Relaxed structures: Pm-3m YZn(110) on F-43m AlAs(110)

4 cells of YZn(110) on 3 of AlAs(110), with [001] along [1-1-2]; the film is strained by −2.3% and −2.3% in the plane and +1.7% along its normal. The learned potential PET-MAD placed the film on the substrate, for up to three pairs of terminations. DFT then relaxed up to 6 Å on each side of the interface, with the rest of the substrate held and the rest of the film rigid, and the same atoms of each slab alone.

The interface (27 Al, 27 As, 20 Y and 20 Zn atoms), relaxed in r2SCAN+rVV10:
94
Lattice="4.0073 5.6672 0 -8.0146 5.6672 0 0 0 43.2" pbc="T T F"
As -2.008 4.08 7.226
As 2 4.08 7.226
As -2.008 9.747 7.226
Al -4.011 5.238 7.905
Al -0.003 5.238 7.905
Al -4.011 10.905 7.905
Al -2.003 2.849 9.348
Al 2.004 2.848 9.348
Al -2.003 8.516 9.348
As -0.001 1.425 9.461
As -4.008 7.093 9.461
As -0.001 7.093 9.461
As -2.003 4.222 11.425
As 2.005 4.222 11.425
As -2.003 9.889 11.425
Al -4.006 5.652 11.464
Al 0.001 5.652 11.464
Al -4.006 11.32 11.464
As 0 1.417 13.447
Al -2.004 2.834 13.447
Al 2.004 2.834 13.447
As -4.007 7.084 13.447
As 0 7.084 13.447
Al -2.004 8.501 13.447
Al 0 0 15.451
As -6.011 4.25 15.451
As -2.004 4.25 15.451
As 2.004 4.25 15.451
Al -4.007 5.667 15.451
Al 0 5.667 15.451
As 0 1.417 17.455
Al -2.004 2.834 17.455
Al 2.004 2.834 17.455
As -4.007 7.084 17.455
As 0 7.084 17.455
Al -2.004 8.501 17.455
As -2.011 4.285 19.441
Al 0.023 5.644 19.422
As -2.047 9.912 19.428
Al 0.013 0.046 19.48
As 2.043 4.258 19.487
Al -4.055 5.662 19.481
As 0.015 7.191 21.3
Al -2.101 8.405 21.339
Al -1.917 2.858 21.421
As 0.079 1.469 21.479
Al 2.022 2.955 21.578
As -4.099 6.989 21.584
Al -0.148 6.042 23.392
As -2.215 9.632 23.39
As -1.867 4.169 23.471
Al -4.074 5.317 23.514
Al 0.171 0.275 23.647
As 2.032 4.552 23.575
Y -4.417 8.03 25.055
Y -2.337 2.115 25.526
Y 0.034 4.556 25.829
Zn -1.225 7.301 25.822
Zn 0.641 1.6 25.895
Zn -3.043 5.368 25.901
Y -5.888 4.79 25.957
Zn 3.014 5.073 26.095
Zn 1.132 6.231 28.123
Zn -1.127 3.039 28.239
Zn -4.79 6.292 28.216
Zn -3.162 8.702 28.189
Y 1.892 3.208 28.329
Y -4.064 3.318 28.312
Y -1.89 6.031 28.352
Y 0.07 0.31 28.494
Y -2.001 1.812 30.899
Zn 1.004 1.812 30.899
Y -6.008 4.646 30.899
Zn -3.003 4.646 30.899
Y 0.003 4.646 30.899
Zn 3.008 4.646 30.899
Y -4.005 7.479 30.899
Zn -0.999 7.479 30.899
Y 0.004 0.392 33.413
Y -4.003 3.225 33.413
Y 2.008 3.226 33.413
Y -1.999 6.059 33.413
Zn -0.994 3.228 33.526
Zn -5.001 6.061 33.526
Zn 1.01 6.061 33.526
Zn -2.997 8.895 33.526
Zn 1.013 1.804 35.876
Zn -2.994 4.637 35.876
Zn 3.017 4.637 35.876
Zn -0.991 7.471 35.876
Y -1.994 1.806 36.02
Y -6.001 4.64 36.02
Y 0.01 4.64 36.02
Y -3.998 7.474 36.02

The strained slab of Pm-3m YZn(110) alone (20 Y and 20 Zn atoms), relaxed in r2SCAN+rVV10:
40
Lattice="4.0073 5.6672 0 -8.0146 5.6672 0 0 0 24" pbc="T T F"
Y -1.89 1.813 6.873
Y -6.154 4.829 6.878
Y -0.144 4.829 6.878
Y -3.894 7.481 6.873
Zn 1.139 2.12 6.98
Zn -3.171 4.524 6.978
Zn 2.839 4.524 6.977
Zn -0.865 7.787 6.979
Y -0.015 0.488 9.439
Zn -1.026 3.319 9.371
Zn -5.025 6.165 9.371
Y -2.019 6.155 9.439
Zn 0.986 6.165 9.371
Zn -3.03 8.986 9.371
Y -4.031 3.328 9.492
Y 1.98 3.328 9.493
Y -2.024 1.909 11.998
Zn 0.981 1.909 11.998
Y -6.032 4.743 11.998
Zn -3.026 4.743 11.998
Y -0.021 4.743 11.998
Zn 2.985 4.743 11.998
Y -4.028 7.577 11.998
Zn -1.022 7.577 11.998
Y -0.019 0.489 14.513
Y -4.026 3.323 14.513
Y 1.985 3.323 14.513
Y -2.022 6.156 14.513
Zn -1.017 3.325 14.625
Zn -5.024 6.159 14.625
Zn 0.987 6.159 14.625
Zn -3.021 8.992 14.625
Zn 0.99 1.901 16.975
Zn -3.018 4.734 16.975
Zn 2.994 4.734 16.975
Zn -1.014 7.568 16.975
Y -2.017 1.904 17.119
Y -6.025 4.737 17.119
Y -0.014 4.737 17.119
Y -4.021 7.571 17.119
